Relaxed structures: Fm-3m BaF2(111) on Fm-3m PbS(111)

2 cells of BaF2(111) on 2 of PbS(111), with [10-1] along [10-1]; the film is strained by −3.4% and −3.4% in the plane and +3.2% along its normal. The learned potential PET-MAD placed the film on the substrate, for up to three pairs of terminations. DFT then relaxed up to 6 Å on each side of the interface, with the rest of the substrate held and the rest of the film rigid, and the same atoms of each slab alone.

The interface (12 Ba, 24 F, 14 Pb and 14 S atoms), relaxed in r2SCAN+rVV10:
64
Lattice="4.2033 0 0 0 7.2804 0 0 0 60.48" pbc="T T F"
Pb 2.106 6.238 7.442
S 0.001 5.035 8.753
S 2.097 1.086 8.96
Pb 4.2 0.047 10.593
Pb 2.106 3.638 10.599
S 0.001 2.513 12.267
S 2.101 5.988 12.362
Pb 2.102 1.213 14.046
Pb 0 4.854 14.046
S 0 0 15.762
S 2.102 3.64 15.762
Pb 0 2.427 17.478
Pb 2.102 6.067 17.478
S 2.102 1.213 19.194
S 0 4.854 19.194
Pb 0 0 20.91
Pb 2.102 3.64 20.91
S 0 2.427 22.626
S 2.102 6.067 22.626
Pb 2.102 1.213 24.342
Pb 0 4.854 24.342
S 2.102 3.703 26.033
S 0 7.23 26.085
Pb 2.102 6.074 27.738
Pb 0 2.342 27.801
S 2.101 1.279 29.453
S 0 4.777 29.547
Pb 2.101 3.532 30.804
F 0 2.337 32.745
F 2.101 5.91 32.887
Ba 2.101 1.063 33.661
Ba 4.203 4.74 33.787
F 2.101 3.475 34.723
F 0 7.185 34.705
F 2.101 1.074 36.392
F 4.203 4.726 36.427
Ba 2.101 3.498 37.402
Ba 4.202 7.157 37.396
F 4.203 2.294 38.376
F 2.101 5.934 38.376
F 2.102 3.506 40.107
F 0.001 7.146 40.107
Ba 0 2.293 41.075
Ba 2.101 5.933 41.075
F 2.101 1.081 42.043
F 4.203 4.721 42.043
F 0.001 2.292 43.773
F 2.102 5.933 43.773
Ba 2.101 1.08 44.742
Ba 0 4.72 44.742
F 2.101 3.507 45.709
F 4.203 7.148 45.709
F 2.102 1.079 47.44
F 0.001 4.719 47.44
Ba 2.095 3.507 48.418
Ba 4.197 7.147 48.418
F 4.203 2.293 49.401
F 2.101 5.933 49.401
F 2.1 3.511 51.097
F 4.202 7.151 51.097
Ba 4.199 2.3 52.085
Ba 2.097 5.941 52.085
F 2.1 1.085 53.012
F 4.201 4.725 53.012

The strained slab of Fm-3m BaF2(111) alone (12 Ba and 24 F atoms), relaxed in r2SCAN+rVV10:
36
Lattice="4.2033 0 0 0 7.2804 0 0 0 33.6" pbc="T T F"
F 4.201 2.29 6.697
F 2.098 5.929 6.696
Ba 2.097 1.076 7.623
Ba 4.199 4.715 7.628
F 2.1 3.502 8.612
F 4.201 7.144 8.614
F 2.1 1.08 10.308
F 4.202 4.719 10.305
Ba 2.099 3.504 11.29
Ba 4.2 7.145 11.289
F 4.202 2.293 12.268
F 2.101 5.933 12.268
F 2.102 3.505 13.998
F 0 7.145 13.998
Ba 4.203 2.292 14.967
Ba 2.101 5.932 14.967
F 2.101 1.079 15.934
F 4.202 4.72 15.934
F 0 2.291 17.665
F 2.102 5.931 17.665
Ba 2.101 1.079 18.633
Ba 4.203 4.719 18.633
F 2.101 3.506 19.601
F 4.202 7.146 19.601
F 2.102 1.078 21.331
F 0 4.718 21.331
Ba 2.095 3.506 22.309
Ba 4.196 7.146 22.309
F 4.202 2.292 23.292
F 2.101 5.932 23.292
F 2.1 3.51 24.988
F 4.201 7.15 24.988
Ba 4.199 2.299 25.977
Ba 2.097 5.939 25.977
F 2.099 1.083 26.904
F 4.201 4.724 26.904
